Relaxed structures: Ba0.5Pb0.5TiO3/SrSn0.25Ti0.75O3 on GdScO3(001)

Each layer is strained to the substrate's lattice, and an alloy is one ordered cell. In a superlattice, the layers' middles were held while the interfaces relaxed.

A superlattice of the two layers (Ba5O72Pb6Sn3Sr13Ti21), relaxed in r2SCAN:
120
Lattice="5.601 0 0 0 5.601 0 0.0079 -0.0852 47.4166" pbc="T T T"
Ba 2.785 0.054 1.94
O 2.819 2.791 1.963
Pb 5.5 3.029 1.987
O 0.017 5.506 1.958
O 4.212 1.343 3.949
Ti 2.76 2.884 3.937
O 4.226 4.125 3.931
Ti 5.591 0.138 3.956
O 1.402 1.359 3.963
O 1.418 4.152 3.954
Ba 2.792 0.03 5.948
O 5.594 5.52 5.94
O 2.837 2.806 5.951
Pb 5.539 2.943 5.96
Ti 5.601 0 7.936
O 1.393 1.408 7.936
O 4.208 1.408 7.936
Ti 2.8 2.8 7.936
O 1.393 4.193 7.936
O 4.208 4.193 7.936
Ba 2.801 0 9.92
O 5.601 0 9.92
O 2.8 2.801 9.92
Pb 5.601 2.8 9.92
Ti 5.601 0 11.904
O 1.393 1.408 11.904
O 4.208 1.408 11.904
Ti 2.8 2.8 11.904
O 1.393 4.193 11.904
O 4.208 4.193 11.904
Ba 2.8 0 13.888
O 5.601 0 13.888
O 2.801 2.8 13.888
Pb 5.601 2.801 13.888
Ti 0.08 -0.007 15.871
O 1.334 1.407 15.872
O 4.155 1.409 15.874
Ti 2.92 2.798 15.878
O 1.337 4.202 15.869
O 4.158 4.195 15.872
Pb 0.234 2.781 17.832
O 2.681 2.804 17.849
Ba 2.849 -0.002 17.864
O 5.601 0 17.859
Ti 0.083 -0.012 19.827
O 4.148 1.404 19.838
O 1.354 1.395 19.872
Ti 2.953 2.798 19.883
O 1.348 4.212 19.876
O 4.129 4.227 19.858
Sr 2.854 -0.001 21.79
O 5.524 0.027 21.767
Pb 0.213 2.766 21.755
O 2.749 2.779 21.808
Sn 5.6 -0.007 23.792
O 1.239 1.609 23.793
Ti 2.823 2.799 23.843
O 1.617 4.348 23.76
O 3.964 1.232 23.877
O 4.311 3.999 23.893
Sr 2.788 0.015 25.818
Sr 0.02 2.824 25.815
O 2.698 2.771 25.788
O 0.103 5.547 25.828
Ti 5.601 0.078 27.733
O 4.259 1.41 27.654
O 4.135 4.203 27.661
O 1.439 1.303 27.82
Ti 2.807 2.876 27.75
O 1.362 4.098 27.823
O 5.447 5.543 29.649
Sr 2.806 0.032 29.658
O 2.939 2.745 29.693
Sr 5.598 2.828 29.657
O 1.249 1.589 31.555
O 1.625 4.322 31.558
Sn 5.604 -0.033 31.667
Ti 2.804 2.768 31.667
O 3.982 1.213 31.777
O 4.358 3.946 31.78
O 0.166 -0.033 33.691
Sr 0.011 2.741 33.689
O 2.657 2.769 33.65
Sr 2.801 5.538 33.688
O 4.235 1.386 35.503
O 4.173 4.185 35.503
Ti 5.605 -0.046 35.605
Ti 2.805 2.755 35.605
O 1.436 1.325 35.706
O 1.374 4.123 35.706
O 5.443 -0.059 37.519
Sr 2.809 -0.029 37.521
Sr 5.599 2.768 37.52
O 2.953 2.74 37.559
O 1.246 1.567 39.431
O 1.635 4.298 39.445
Ti 2.809 2.73 39.537
Sn 5.607 -0.066 39.55
O 3.973 1.174 39.642
O 4.368 3.907 39.659
O 2.681 2.741 41.531
O 0.147 -0.023 41.575
Sr 0.009 2.674 41.579
Sr 2.807 5.465 41.571
O 4.215 1.367 43.434
O 4.2 4.168 43.411
Ti 2.797 2.637 43.47
Ti 0.009 5.438 43.508
O 1.432 1.335 43.582
O 1.387 4.131 43.555
O 2.895 2.738 45.435
Sr 2.809 5.518 45.425
O 5.531 5.492 45.434
Sr 5.595 2.732 45.455
O 1.41 1.276 47.291
O 1.438 4.085 47.313
Ti 5.592 0.031 47.376
O 4.213 1.26 47.355
Ti 2.789 2.805 47.359
O 4.236 4.055 47.401
